Relaxed point defects in Zr8N7 (C2/m)

Each is one defect in a periodic cell, named by the atoms that it adds and removes. Nearby atoms may have rearranged, and its site needn't be the most stable one. Unless it was free, the lattice is the bulk crystal's, which may come from another functional.

One interstitial He atom (HeN28Zr32), relaxed in r2SCAN with the lattice free:
61
Lattice="0 -13.0243 0 -1.8965 -19.5364 5.2969 -15.0624 -39.0728 10.6032" pbc="T T T"
Zr -1.875 -13.021 1.337
Zr -1.875 -6.516 1.337
Zr -1.925 -16.28 1.371
Zr -1.922 -9.768 1.364
N -3.752 -19.534 2.656
N -3.764 -16.28 2.652
N -3.752 -13.026 2.656
Zr -2.838 -24.458 3.946
Zr -2.838 -21.127 3.946
Zr -2.839 -17.953 3.94
Zr -2.839 -14.608 3.94
Zr -5.644 -22.792 3.981
Zr -5.634 -16.28 3.969
N -4.708 -30.934 5.303
N -7.517 -29.305 5.308
N -4.708 -27.675 5.303
N -4.702 -24.425 5.306
N -7.522 -22.792 5.3
N -4.702 -21.16 5.306
Zr -9.377 -35.817 6.644
Zr -9.403 -29.305 6.641
Zr -6.575 -37.401 6.66
Zr -6.575 -34.232 6.66
Zr -9.438 -32.56 6.675
Zr -6.571 -30.888 6.663
Zr -6.571 -27.721 6.663
Zr -9.438 -26.05 6.675
N -8.458 -40.714 7.948
N -8.458 -30.919 7.948
N -11.271 -29.305 7.944
N -5.662 -29.305 7.945
N -11.302 -39.092 7.961
N -8.471 -37.44 7.955
N -11.271 -35.817 7.955
N -8.471 -34.193 7.955
N -11.302 -32.541 7.961
Zr -7.493 -45.588 9.232
Zr -10.351 -43.926 9.24
Zr -10.351 -40.732 9.24
Zr -7.493 -39.069 9.232
Zr -13.171 -45.566 9.292
Zr -13.171 -39.092 9.292
Zr -10.355 -37.408 9.259
Zr -10.355 -34.225 9.259
N -15.061 -52.08 10.603
N -12.228 -50.471 10.599
N -12.228 -47.211 10.599
N -15.061 -45.602 10.603
N -12.241 -43.942 10.609
N -12.241 -40.716 10.609
He -13.891 -42.329 11.028
Zr -14.097 -50.499 11.949
Zr -14.097 -47.183 11.949
Zr -14.122 -57.104 12.012
Zr -14.122 -53.602 12.012
N -16.004 -60.222 13.24
N -16.004 -50.484 13.24
N -16.013 -57 13.275
N -16.013 -53.706 13.275
Zr -14.988 -61.865 14.444
Zr -15.006 -55.353 14.52

One interstitial H atom (HN35Zr40), relaxed in r2SCAN with the lattice free:
76
Lattice="7.5074 3.2387 -5.2934 -9.3549 0.0008 -5.2955 -5.6256 9.7387 0.0062" pbc="T T T"
Zr -3.72 3.239 -9.272
Zr -3.726 9.738 -9.264
Zr -0.91 4.834 -9.246
Zr -3.766 6.486 -9.244
Zr -6.525 8.074 -9.234
Zr -6.528 11.4 -9.234
N 0.008 3.243 -7.958
N -5.613 6.49 -7.953
N -5.595 3.243 -7.939
N -2.796 4.857 -7.94
N 0.028 6.485 -7.93
N -8.413 8.104 -7.945
N -2.798 8.12 -7.938
N -5.594 9.735 -7.937
N -2.795 11.349 -7.944
N -8.421 11.368 -7.941
Zr -4.682 1.659 -6.658
Zr 3.81 3.244 -6.662
Zr -4.685 4.826 -6.656
Zr 0.935 4.901 -6.655
Zr -1.815 6.492 -6.653
Zr -10.305 8.072 -6.652
Zr -4.687 8.15 -6.656
Zr 0.934 8.074 -6.65
Zr -7.438 9.74 -6.654
Zr -7.442 3.247 -6.648
Zr -1.859 3.242 -6.624
Zr -7.488 6.494 -6.62
Zr -1.861 9.733 -6.62
Zr -4.684 11.316 -6.643
N -6.537 1.617 -5.3
N -0.925 1.623 -5.301
H -9.358 3.247 -5.299
N -3.737 3.246 -5.298
N -6.535 4.874 -5.299
N -0.927 4.866 -5.298
N 4.682 4.858 -5.298
N -9.362 6.499 -5.297
N 1.884 6.486 -5.298
N -12.17 8.116 -5.296
N -6.546 8.112 -5.297
N -0.928 8.109 -5.296
N -3.739 9.735 -5.295
N -0.932 11.359 -5.294
Zr -5.611 3.247 -3.969
Zr -8.418 4.902 -3.953
Zr 0.006 6.491 -3.973
Zr -5.617 9.738 -3.971
Zr -2.787 1.658 -3.947
Zr -0.038 3.241 -3.944
Zr -2.788 4.831 -3.942
Zr 2.832 4.906 -3.94
Zr -5.663 6.488 -3.934
Zr -8.415 8.075 -3.943
Zr -2.795 8.155 -3.947
Zr -11.285 9.741 -3.934
Zr -0.041 9.731 -3.936
Zr -2.791 11.321 -3.935
N 0.945 1.612 -2.659
N -1.881 3.247 -2.667
N -4.68 4.86 -2.654
N 0.943 4.876 -2.657
N -7.503 6.495 -2.661
N -1.885 9.736 -2.653
N -4.681 1.633 -2.649
N -1.861 6.489 -2.639
N -4.684 8.122 -2.647
N -7.483 9.738 -2.636
Zr -0.942 1.591 -1.351
Zr -0.943 4.899 -1.35
Zr -3.701 6.491 -1.363
Zr -6.571 8.157 -1.354
Zr -3.749 3.246 -1.334
Zr -3.752 9.733 -1.326
N -2.824 4.877 -0.004
N -5.624 9.733 0

One interstitial C atom (CN35Zr40), relaxed in r2SCAN with the lattice free:
76
Lattice="7.5122 3.2463 -5.2943 -9.3651 0.0012 -5.302 -5.6278 9.746 -0.0014" pbc="T T T"
Zr -3.734 3.231 -9.267
Zr -0.922 4.869 -9.28
Zr -3.739 6.494 -9.28
Zr -3.738 9.763 -9.266
Zr -6.533 8.072 -9.243
Zr -6.528 11.406 -9.244
N -5.603 3.25 -7.963
N -2.788 4.866 -7.962
N -8.425 8.113 -7.952
N -2.789 8.125 -7.958
N -5.602 9.74 -7.952
N -8.418 11.377 -7.959
N -2.793 11.352 -7.953
N 0.008 3.242 -7.943
N -5.612 6.494 -7.947
N 0.021 6.494 -7.943
Zr -4.682 1.671 -6.667
Zr 3.809 3.248 -6.678
Zr -4.693 4.829 -6.664
Zr 0.945 4.897 -6.654
Zr -10.315 8.083 -6.667
Zr 0.944 8.09 -6.654
Zr -4.695 8.154 -6.661
Zr -7.436 9.751 -6.673
Zr -4.687 11.324 -6.663
Zr -7.476 3.25 -6.629
Zr -1.862 3.238 -6.622
Zr -7.481 6.512 -6.643
Zr -1.813 6.494 -6.642
Zr -1.857 9.754 -6.619
N -6.557 1.619 -5.304
C -9.364 3.249 -5.308
N -3.737 3.252 -5.31
N -6.557 4.874 -5.303
N -0.925 4.871 -5.304
N 4.707 4.868 -5.305
N -9.371 6.488 -5.305
N 1.887 6.491 -5.298
N -12.178 8.122 -5.308
N -6.554 8.113 -5.306
N -0.925 8.126 -5.305
N -3.739 9.744 -5.304
N -6.553 11.362 -5.304
N -0.923 11.376 -5.303
Zr -2.794 1.653 -3.954
Zr -5.594 3.248 -3.968
Zr -0.037 3.248 -3.966
Zr -2.795 4.845 -3.954
Zr -8.434 4.875 -3.988
Zr 0.012 6.505 -3.986
Zr -5.62 9.734 -3.99
Zr 2.843 4.913 -3.944
Zr -5.659 6.494 -3.93
Zr -8.41 8.076 -3.942
Zr -2.791 8.165 -3.946
Zr -11.282 9.745 -3.938
Zr -0.041 9.737 -3.936
Zr -2.783 11.335 -3.948
N -4.684 1.627 -2.655
N -1.871 3.248 -2.665
N -4.678 4.869 -2.658
N -1.858 6.5 -2.665
N -4.685 8.136 -2.656
N -7.485 9.742 -2.668
N -1.876 9.749 -2.657
N 0.939 1.617 -2.65
N 0.938 4.876 -2.646
N -7.505 6.5 -2.646
Zr -3.708 6.497 -1.377
Zr -6.58 8.166 -1.372
Zr -0.928 1.621 -1.326
Zr -3.769 3.248 -1.346
Zr -0.928 4.873 -1.327
Zr -3.74 9.725 -1.343
N 0.009 0.008 -0.008
N -2.805 4.877 -0.009

One interstitial B atom (BN35Zr40), relaxed in r2SCAN with the lattice free:
76
Lattice="7.5207 3.2503 -5.2976 -9.378 0.0009 -5.3089 -5.6343 9.7551 -0.0033" pbc="T T T"
Zr -3.732 3.234 -9.292
Zr -0.92 4.864 -9.289
Zr -3.754 6.5 -9.289
Zr -6.548 8.079 -9.257
Zr -3.745 9.77 -9.288
Zr -6.535 11.414 -9.258
N 0.012 3.234 -7.951
N -5.602 3.252 -7.985
N -2.797 4.862 -7.965
N -5.632 6.498 -7.957
N -8.438 8.116 -7.967
N -2.8 8.138 -7.96
N -5.609 9.746 -7.968
N -8.429 11.388 -7.978
N -2.8 11.357 -7.97
N 0.027 6.5 -7.944
Zr -4.686 1.67 -6.685
Zr -7.479 3.249 -6.653
Zr 3.81 3.248 -6.696
Zr -4.702 4.833 -6.681
Zr 0.944 4.899 -6.664
Zr -7.502 6.515 -6.65
Zr -1.816 6.499 -6.658
Zr -10.333 8.091 -6.687
Zr 0.943 8.101 -6.666
Zr -4.708 8.16 -6.676
Zr -7.448 9.76 -6.691
Zr -4.69 11.326 -6.673
Zr -1.861 3.236 -6.633
Zr -1.859 9.763 -6.631
N -6.552 1.612 -5.318
B -9.377 3.25 -5.322
N -3.743 3.254 -5.323
N -6.553 4.883 -5.317
N -0.928 4.874 -5.316
N 4.698 4.866 -5.316
N -9.389 6.507 -5.321
N 1.888 6.494 -5.31
N -12.194 8.127 -5.324
N -6.566 8.116 -5.32
N -0.928 8.132 -5.318
N -3.745 9.752 -5.318
N -6.562 11.371 -5.318
N -0.924 11.387 -5.316
Zr -2.799 1.647 -3.967
Zr -5.605 3.247 -3.979
Zr -0.039 3.249 -3.975
Zr -2.799 4.85 -3.969
Zr -8.442 4.888 -3.992
Zr 2.846 4.916 -3.952
Zr 0.005 6.513 -4
Zr -8.423 8.079 -3.957
Zr -2.8 8.178 -3.963
Zr -5.631 9.74 -4.005
Zr -2.781 11.344 -3.96
Zr -5.665 6.5 -3.937
Zr -0.042 9.743 -3.946
Zr -11.295 9.751 -3.947
N -4.69 1.628 -2.665
N 0.944 1.611 -2.673
N -1.882 3.248 -2.689
N -4.686 4.87 -2.67
N 0.942 4.887 -2.668
N -7.511 6.511 -2.652
N -1.868 6.515 -2.682
N -4.69 8.147 -2.667
N -7.499 9.742 -2.686
N -1.881 9.757 -2.669
Zr -3.771 3.251 -1.356
Zr -3.715 6.502 -1.391
Zr -6.588 8.174 -1.382
Zr -0.935 1.61 -1.344
Zr -0.936 4.885 -1.344
Zr -3.744 9.734 -1.348
N -2.824 4.886 -0.017
N -5.621 9.746 -0.018

One interstitial O atom (N35OZr40), relaxed in r2SCAN with the lattice free:
76
Lattice="7.5104 3.2445 -5.2914 -9.3582 0.0003 -5.2932 -5.6247 9.7423 0.002" pbc="T T T"
Zr -3.73 9.749 -9.251
Zr -3.745 3.24 -9.245
Zr -0.883 4.806 -9.22
Zr -3.801 6.485 -9.218
Zr -6.526 8.079 -9.239
Zr -6.527 11.397 -9.24
N -2.775 4.877 -7.976
N 0.016 6.488 -7.957
N -2.779 8.107 -7.972
N -5.601 3.242 -7.945
N 0.011 3.246 -7.942
N -5.602 6.495 -7.944
N -8.416 8.113 -7.939
N -5.599 9.737 -7.939
N -8.412 11.367 -7.947
N -2.788 11.354 -7.942
Zr 3.807 3.246 -6.658
Zr -7.402 3.253 -6.67
Zr -7.427 9.742 -6.659
Zr -4.693 11.338 -6.668
Zr -4.677 1.658 -6.649
Zr -1.867 3.241 -6.621
Zr -4.676 4.83 -6.641
Zr 0.948 4.907 -6.649
Zr -7.458 6.498 -6.643
Zr -1.811 6.49 -6.644
Zr -10.301 8.083 -6.646
Zr 0.945 8.07 -6.645
Zr -4.676 8.161 -6.644
Zr -1.865 9.745 -6.614
N -6.572 1.632 -5.298
O -9.357 3.247 -5.298
N -3.733 3.246 -5.3
N -12.142 4.861 -5.298
N -6.571 4.86 -5.294
N -0.922 4.869 -5.298
N 4.726 4.877 -5.301
N -9.353 6.471 -5.296
N 1.888 6.491 -5.295
N -12.169 8.118 -5.297
N -6.547 8.114 -5.3
N -0.923 8.122 -5.298
N -3.735 9.74 -5.297
N -6.547 11.358 -5.295
N -0.923 11.365 -5.293
Zr -2.79 1.667 -3.95
Zr -0.034 3.247 -3.951
Zr -5.595 3.251 -3.973
Zr 2.831 4.907 -3.954
Zr 0.022 6.497 -3.974
Zr -5.605 9.734 -3.979
Zr -2.793 4.83 -3.946
Zr -8.394 4.93 -3.931
Zr -5.652 6.491 -3.937
Zr -8.402 8.091 -3.932
Zr -2.776 8.142 -3.925
Zr -11.274 9.74 -3.94
Zr -0.042 9.737 -3.934
Zr -2.793 11.318 -3.949
N -4.682 1.627 -2.655
N -1.856 6.491 -2.653
N -4.682 8.126 -2.651
N -7.48 9.743 -2.655
N -1.871 9.743 -2.654
N 0.935 1.631 -2.623
N -1.861 3.249 -2.638
N -4.674 4.866 -2.649
N 0.93 4.86 -2.619
N -7.5 6.492 -2.647
Zr -0.961 1.562 -1.373
Zr -0.962 4.931 -1.375
Zr -3.706 6.495 -1.362
Zr -6.578 8.144 -1.37
Zr -3.76 3.242 -1.331
Zr -3.74 9.731 -1.342
N -0.002 0.022 -0.008

One interstitial F atom (FN35Zr40), relaxed in r2SCAN with the lattice free:
76
Lattice="7.522 3.2495 -5.297 -9.3702 0.0009 -5.295 -5.6331 9.7579 0.003" pbc="T T T"
Zr -3.733 3.24 -9.27
Zr -3.725 9.732 -9.275
Zr -0.917 4.818 -9.244
Zr -3.768 6.491 -9.231
Zr -6.534 8.101 -9.224
Zr -6.55 11.415 -9.245
N -5.621 3.233 -7.956
N 0.016 6.5 -7.955
N -5.615 9.73 -7.951
N 0.018 3.236 -7.929
N -2.796 4.853 -7.937
N -5.621 6.497 -7.93
N -8.432 8.1 -7.939
N -2.803 8.128 -7.942
N -8.44 11.375 -7.945
N -2.817 11.374 -7.906
Zr -7.451 3.234 -6.655
Zr 3.908 3.241 -6.731
Zr 0.88 4.983 -6.717
Zr -1.836 6.497 -6.654
Zr -10.343 8.092 -6.668
Zr -4.702 8.126 -6.657
Zr -7.468 9.736 -6.651
Zr -4.748 11.246 -6.714
Zr -4.685 1.651 -6.64
Zr -1.869 3.229 -6.615
Zr -4.686 4.812 -6.636
Zr -7.51 6.496 -6.607
Zr 0.937 8.091 -6.642
Zr -1.866 9.742 -6.628
N -6.562 1.61 -5.294
N -3.745 3.241 -5.294
F 1.884 3.234 -5.295
N -0.899 4.844 -5.291
N 4.664 4.843 -5.292
N -6.563 4.868 -5.295
N -9.379 6.489 -5.292
N 1.889 6.461 -5.293
N -12.195 8.11 -5.289
N -6.56 8.115 -5.288
N -0.933 8.113 -5.293
N 4.694 8.111 -5.299
N -3.754 9.766 -5.293
N -6.53 11.383 -5.294
N -0.967 11.383 -5.295
N 1.88 12.985 -5.292
Zr -2.812 1.646 -3.961
Zr -5.616 3.241 -3.974
Zr 0.001 6.485 -3.959
Zr -8.438 8.064 -3.952
Zr -5.649 9.744 -3.952
Zr -0.14 3.228 -3.858
Zr -2.81 4.837 -3.943
Zr -8.415 4.886 -3.917
Zr 2.883 4.981 -3.873
Zr -5.679 6.49 -3.93
Zr -2.803 8.135 -3.945
Zr -11.307 9.744 -3.93
Zr -0.03 9.729 -3.932
Zr -2.746 11.243 -3.869
N 0.959 1.618 -2.689
N 0.951 4.852 -2.68
N -7.514 6.494 -2.653
N -7.487 9.737 -2.651
N -4.713 1.601 -2.604
N -1.901 3.24 -2.638
N -4.698 4.855 -2.64
N -1.873 6.483 -2.636
N -4.689 8.122 -2.649
N -1.882 9.726 -2.632
Zr -3.708 6.487 -1.359
Zr -0.943 1.572 -1.331
Zr -3.739 3.233 -1.338
Zr -0.95 4.913 -1.338
Zr -6.578 8.139 -1.346
Zr -3.772 9.736 -1.316
